Relaxed structures: I4/mmm MoSi2(110) on Fd-3m HfW2(100)

5 cells of MoSi2(110) on 3 of HfW2(100), with [001] along [001]; the film is strained by +0.3% and −3.3% in the plane and +0.5% along its normal. The learned potential PET-MAD placed the film on the substrate, for up to three pairs of terminations. DFT then relaxed up to 6 Å on each side of the interface, with the rest of the substrate held and the rest of the film rigid, and the same atoms of each slab alone.

The interface (21 Hf, 30 Mo, 60 Si and 42 W atoms), relaxed in r2SCAN+rVV10:
153
Lattice="5.3444 5.3444 0 -10.6888 5.3444 0 0 0 40.32" pbc="T T F"
Hf -5.333 2.675 7.428
Hf 0.011 2.675 7.428
Hf -5.333 8.019 7.428
W -8.007 4.025 8.144
W -2.662 4.025 8.144
W 2.682 4.025 8.144
W -8.011 6.67 8.146
W -2.667 6.67 8.146
W 2.678 6.67 8.146
Hf -10.684 5.343 9.083
Hf -5.339 5.343 9.083
Hf 0.005 5.343 9.083
W -4.005 2.674 10.012
W -1.333 2.673 10.011
W 1.34 2.674 10.012
W -6.677 8.017 10.011
W -4.005 8.018 10.012
W -1.333 8.017 10.011
Hf -8.015 5.344 10.941
Hf -2.67 5.344 10.941
Hf 2.674 5.344 10.941
W 0.002 1.332 11.899
W -5.343 4.011 11.898
W 0.001 4.011 11.898
W -5.343 6.677 11.899
W 0.002 6.677 11.899
W -5.343 9.355 11.898
Hf -2.672 2.672 12.845
Hf 2.672 2.672 12.845
Hf -2.672 8.017 12.845
W -9.353 5.344 13.79
W -6.681 5.344 13.79
W -4.008 5.344 13.79
W -1.336 5.344 13.79
W 1.336 5.344 13.79
W 4.008 5.344 13.79
Hf -5.362 2.681 14.722
Hf 0.017 2.666 14.731
Hf -5.337 8.02 14.747
W 2.676 6.676 15.643
W -8.013 4.014 15.714
W -2.663 4.037 15.652
W 2.668 3.991 15.687
W -8.018 6.658 15.713
W -2.667 6.703 15.712
Hf 0.003 0.01 16.639
Hf -0.003 5.349 16.618
Hf -5.339 5.356 16.658
W -4.025 2.665 17.452
W -1.32 2.678 17.486
W -6.628 7.994 17.54
W 1.345 2.643 17.621
W -3.993 8.036 17.637
W -1.322 8.01 17.636
Hf 2.649 5.358 18.403
Hf -2.643 5.367 18.552
Hf -7.988 5.382 18.688
W -5.13 3.936 19.438
W -0.055 4.013 19.446
W -5.357 9.507 19.397
W 0.175 6.545 19.457
W -5.297 6.6 19.501
W -0.339 1.343 19.574
Si -2.699 2.672 19.673
Si -7.678 8.242 19.838
Si -3.935 5.685 21.431
Si -8.585 4.888 21.52
Mo -1.486 5.38 21.52
Mo 2.623 6.383 21.53
Mo 1.413 2.028 21.571
Si -1.057 2.893 21.632
Mo -6.14 4.346 21.639
Si -6.864 6.752 21.636
Si -2.414 7.742 21.63
Mo -4.869 8.295 21.629
Si 1.045 4.508 21.665
Si 4.993 5.383 21.691
Si 0.181 7.37 21.738
Si -2.586 4.421 23.75
Si -1.907 1.926 23.799
Si 2.395 2.994 23.763
Si -5.078 5.129 23.793
Si 1.709 5.497 23.834
Si -0.799 6.196 23.833
Si -4.035 9.371 23.849
Si 0.611 1.199 23.855
Mo -4.372 2.647 23.929
Mo -0.094 3.698 23.853
Mo 4.179 4.768 23.916
Mo -7.606 5.833 23.879
Mo -3.3 6.896 23.888
Si -5.822 7.62 23.865
Si -1.529 8.687 23.894
Si -0.29 0.307 26.111
Mo 1.501 2.099 26.133
Si -0.987 2.811 26.113
Si -3.479 3.53 26.139
Si 3.28 3.873 26.142
Mo -5.982 4.237 26.145
Si 0.788 4.59 26.12
Si -8.475 4.947 26.136
Mo -1.699 5.298 26.134
Si -4.194 6.014 26.117
Mo 2.575 6.371 26.139
Si -6.702 6.718 26.116
Si 0.089 7.09 26.111
Si -2.419 7.784 26.134
Mo -4.912 8.502 26.146
Si 0.621 1.208 28.404
Si -1.889 1.915 28.404
Mo -4.376 2.629 28.403
Si 2.386 2.984 28.404
Mo -0.1 3.698 28.403
Si -2.586 4.414 28.404
Mo 4.175 4.767 28.403
Si -5.096 5.122 28.404
Si 1.689 5.483 28.404
Mo -7.582 5.835 28.403
Si -0.82 6.191 28.404
Mo -3.307 6.904 28.403
Si -5.793 7.621 28.404
Si -1.517 8.69 28.404
Si -4.027 9.397 28.404
Mo 1.505 2.093 30.645
Mo -5.977 4.231 30.645
Mo -1.702 5.3 30.645
Mo 2.574 6.368 30.645
Mo -4.908 8.506 30.645
Si -0.28 0.309 30.682
Si -0.985 2.81 30.684
Si -3.487 3.516 30.682
Si 3.291 3.879 30.684
Si 0.789 4.585 30.682
Si -8.467 4.948 30.684
Si -4.191 6.017 30.684
Si -6.694 6.723 30.682
Si 0.084 7.086 30.684
Si -2.418 7.792 30.682
Mo -4.37 2.626 32.849
Mo -0.094 3.695 32.849
Mo 4.181 4.764 32.849
Mo -7.577 5.833 32.849
Mo -3.301 6.902 32.849
Si 0.64 1.224 32.935
Si -1.9 1.892 32.935
Si 2.375 2.961 32.935
Si -2.567 4.431 32.935
Si -5.107 5.099 32.935
Si 1.709 5.5 32.935
Si -0.831 6.168 32.935
Si -5.773 7.638 32.935
Si -1.498 8.707 32.935
Si -4.038 9.374 32.935

The strained slab of I4/mmm MoSi2(110) alone (30 Mo and 60 Si atoms), relaxed in r2SCAN+rVV10:
90
Lattice="5.3444 5.3444 0 -10.6888 5.3444 0 0 0 25.6" pbc="T T F"
Si -0.275 0.303 7.108
Si -0.944 2.862 7.108
Si -3.482 3.509 7.108
Si 3.332 3.931 7.108
Si 0.794 4.578 7.108
Si -8.426 5 7.108
Si -4.15 6.069 7.108
Si -6.688 6.716 7.108
Si 0.125 7.138 7.108
Si -2.413 7.785 7.108
Mo 1.528 2.117 7.18
Mo -5.954 4.255 7.18
Mo -1.678 5.324 7.18
Mo 2.597 6.392 7.18
Mo -4.885 8.53 7.18
Si 0.648 1.237 9.362
Si -1.868 1.928 9.363
Mo -4.351 2.651 9.403
Si 2.407 2.997 9.363
Mo -0.076 3.72 9.403
Si -2.558 4.444 9.362
Mo 4.2 4.789 9.403
Si -5.075 5.134 9.362
Si 1.717 5.513 9.362
Mo -7.558 5.858 9.403
Si -0.799 6.203 9.363
Mo -3.282 6.927 9.403
Si -5.765 7.65 9.362
Si -1.49 8.719 9.362
Si -4.006 9.41 9.363
Si -0.26 0.331 11.656
Mo 1.527 2.116 11.657
Si -0.963 2.833 11.656
Si -3.466 3.537 11.656
Si 3.313 3.902 11.656
Mo -5.955 4.254 11.657
Si 0.809 4.606 11.656
Si -8.445 4.971 11.656
Mo -1.68 5.323 11.657
Si -4.169 6.04 11.656
Mo 2.596 6.392 11.657
Si -6.673 6.744 11.656
Si 0.106 7.109 11.656
Si -2.397 7.813 11.656
Mo -4.887 8.53 11.657
Si 0.643 1.229 13.929
Si -1.867 1.936 13.929
Mo -4.354 2.65 13.928
Si 2.409 3.005 13.929
Mo -0.078 3.719 13.928
Si -2.564 4.436 13.929
Mo 4.198 4.788 13.928
Si -5.074 5.143 13.929
Si 1.712 5.504 13.929
Mo -7.56 5.857 13.928
Si -0.798 6.212 13.929
Mo -3.285 6.926 13.928
Si -5.771 7.642 13.929
Si -1.495 8.711 13.929
Si -4.005 9.419 13.929
Si -0.258 0.331 16.207
Mo 1.527 2.114 16.17
Si -0.962 2.832 16.209
Si -3.465 3.537 16.207
Si 3.313 3.9 16.209
Mo -5.955 4.252 16.17
Si 0.811 4.606 16.207
Si -8.445 4.969 16.209
Mo -1.679 5.321 16.17
Si -4.169 6.038 16.209
Mo 2.596 6.39 16.17
Si -6.671 6.744 16.207
Si 0.107 7.107 16.209
Si -2.396 7.813 16.207
Mo -4.886 8.527 16.17
Mo -4.348 2.647 18.374
Mo -0.072 3.716 18.374
Mo 4.203 4.785 18.374
Mo -7.554 5.854 18.374
Mo -3.279 6.923 18.374
Si 0.662 1.246 18.46
Si -1.878 1.914 18.46
Si 2.397 2.982 18.46
Si -2.545 4.452 18.46
Si -5.085 5.12 18.46
Si 1.731 5.521 18.46
Si -0.809 6.189 18.46
Si -5.751 7.659 18.46
Si -1.476 8.728 18.46
Si -4.016 9.396 18.46

The interface (21 Hf, 30 Mo, 60 Si and 42 W atoms), relaxed in r2SCAN+rVV10:
153
Lattice="5.3444 5.3444 0 -10.6888 5.3444 0 0 0 38.4" pbc="T T F"
W -8.012 4.111 6.623
W -2.668 4.111 6.623
W 2.676 4.111 6.623
W -8.011 6.581 6.625
W -2.667 6.581 6.625
W 2.677 6.581 6.625
Hf -10.683 5.346 7.472
Hf -5.339 5.346 7.472
Hf 0.006 5.346 7.472
W -4.009 2.676 8.346
W -1.326 2.672 8.346
W 1.336 2.676 8.346
W -6.67 8.017 8.346
W -4.009 8.021 8.346
W -1.326 8.017 8.346
Hf -8.012 5.344 9.293
Hf -2.668 5.344 9.293
Hf 2.676 5.344 9.293
W 0.002 1.333 10.247
W -5.342 4.009 10.249
W 0.003 4.009 10.249
W -5.342 6.678 10.247
W 0.002 6.678 10.247
W -5.342 9.354 10.249
Hf -2.672 2.673 11.179
Hf 2.672 2.673 11.179
Hf -2.672 8.017 11.179
W -9.353 5.344 12.148
W -6.681 5.344 12.148
W -4.008 5.344 12.148
W -1.336 5.344 12.148
W 1.336 5.344 12.148
W 4.008 5.344 12.148
Hf -5.344 2.672 13.092
Hf 0 2.672 13.092
Hf -5.344 8.017 13.092
W -2.703 4.025 14.034
W 2.672 4.012 14.019
W -8.009 6.669 14.027
W 2.643 6.689 14.02
W -2.681 6.68 14.06
W -2.672 9.339 14.055
Hf -5.355 5.339 15.014
Hf -0.029 5.362 15.014
Hf -5.348 10.684 14.972
W 1.302 2.694 15.848
W -4.093 2.674 15.928
W -1.362 2.704 15.866
W -6.657 8.012 15.912
W -4.037 8.008 15.976
W -1.361 7.97 16.02
Hf -8.001 5.304 16.807
Hf 2.638 5.367 16.787
Hf -2.723 5.386 16.867
W 0.037 1.367 17.722
W -5.401 9.472 17.803
W -0.137 3.984 17.939
W -5.348 3.991 17.969
W -0.06 6.522 17.993
W -5.455 6.646 17.976
Hf -2.726 2.694 18.345
Hf 2.649 2.682 18.335
Hf -2.777 8.027 18.704
Si -9.1 5.468 19.377
Si -0.936 0.59 19.939
Mo -2.133 5.517 20.229
Mo -6.464 4.634 20.333
Si 0.354 4.887 20.258
Si -4.506 6.396 20.323
Si -0.51 7.497 20.326
Si -4.033 3.882 20.369
Mo -5.511 8.794 20.416
Mo 0.988 2.367 20.504
Si -1.377 3.077 20.499
Mo 2.006 6.666 20.544
Si 2.742 4.249 20.564
Si -7.203 6.973 20.575
Si -3.266 9.212 21.105
Si -1.337 6.466 22.541
Si 0.088 1.505 22.642
Mo -4.896 2.955 22.646
Si -3.081 4.739 22.615
Si -5.588 5.447 22.636
Si -2.395 2.204 22.697
Si 1.861 3.252 22.723
Mo -0.622 4.01 22.706
Si 1.146 5.789 22.699
Mo -3.805 7.222 22.693
Si -6.324 7.92 22.712
Mo 3.633 5.061 22.752
Mo -8.089 6.096 22.753
Si -4.694 9.793 22.803
Si -1.903 8.923 22.884
Si -4.699 6.328 24.945
Si -0.818 0.623 24.992
Mo 0.978 2.392 24.982
Si -1.504 3.125 24.958
Si -4.001 3.821 24.957
Si 2.762 4.189 24.97
Mo -6.48 4.533 24.992
Si 0.259 4.886 24.978
Si -8.985 5.253 25.008
Mo -2.223 5.609 24.956
Mo 2.042 6.684 24.975
Si -7.221 7.013 24.965
Si -0.425 7.381 24.963
Si -2.948 8.082 25.003
Mo -5.427 8.805 24.988
Mo -4.895 2.932 27.25
Mo -0.619 4 27.25
Mo 3.656 5.069 27.25
Mo -8.101 6.138 27.25
Mo -3.826 7.207 27.25
Si 0.102 1.51 27.25
Si -2.408 2.218 27.251
Si 1.867 3.287 27.251
Si -3.105 4.717 27.25
Si -5.615 5.425 27.251
Si 1.17 5.786 27.25
Si -1.339 6.494 27.251
Si -6.312 7.924 27.25
Si -2.036 8.993 27.25
Si -4.546 9.7 27.251
Si -0.799 0.612 29.528
Mo 0.986 2.396 29.491
Si -1.504 3.113 29.531
Si -4.006 3.819 29.528
Si 2.772 4.182 29.531
Mo -6.496 4.533 29.491
Si 0.27 4.888 29.528
Si -8.986 5.251 29.531
Mo -2.221 5.602 29.491
Si -4.71 6.32 29.531
Mo 2.055 6.671 29.491
Si -7.213 7.025 29.528
Si -0.435 7.389 29.531
Si -2.937 8.094 29.528
Mo -5.427 8.809 29.491
Mo -4.889 2.929 31.696
Mo -0.613 3.998 31.696
Mo 3.662 5.066 31.696
Mo -8.095 6.135 31.696
Mo -3.82 7.204 31.696
Si 0.121 1.527 31.781
Si -2.419 2.195 31.781
Si 1.856 3.264 31.781
Si -3.086 4.734 31.781
Si -5.626 5.402 31.781
Si 1.19 5.803 31.781
Si -1.35 6.471 31.781
Si -6.292 7.94 31.781
Si -2.017 9.009 31.781
Si -4.557 9.677 31.781
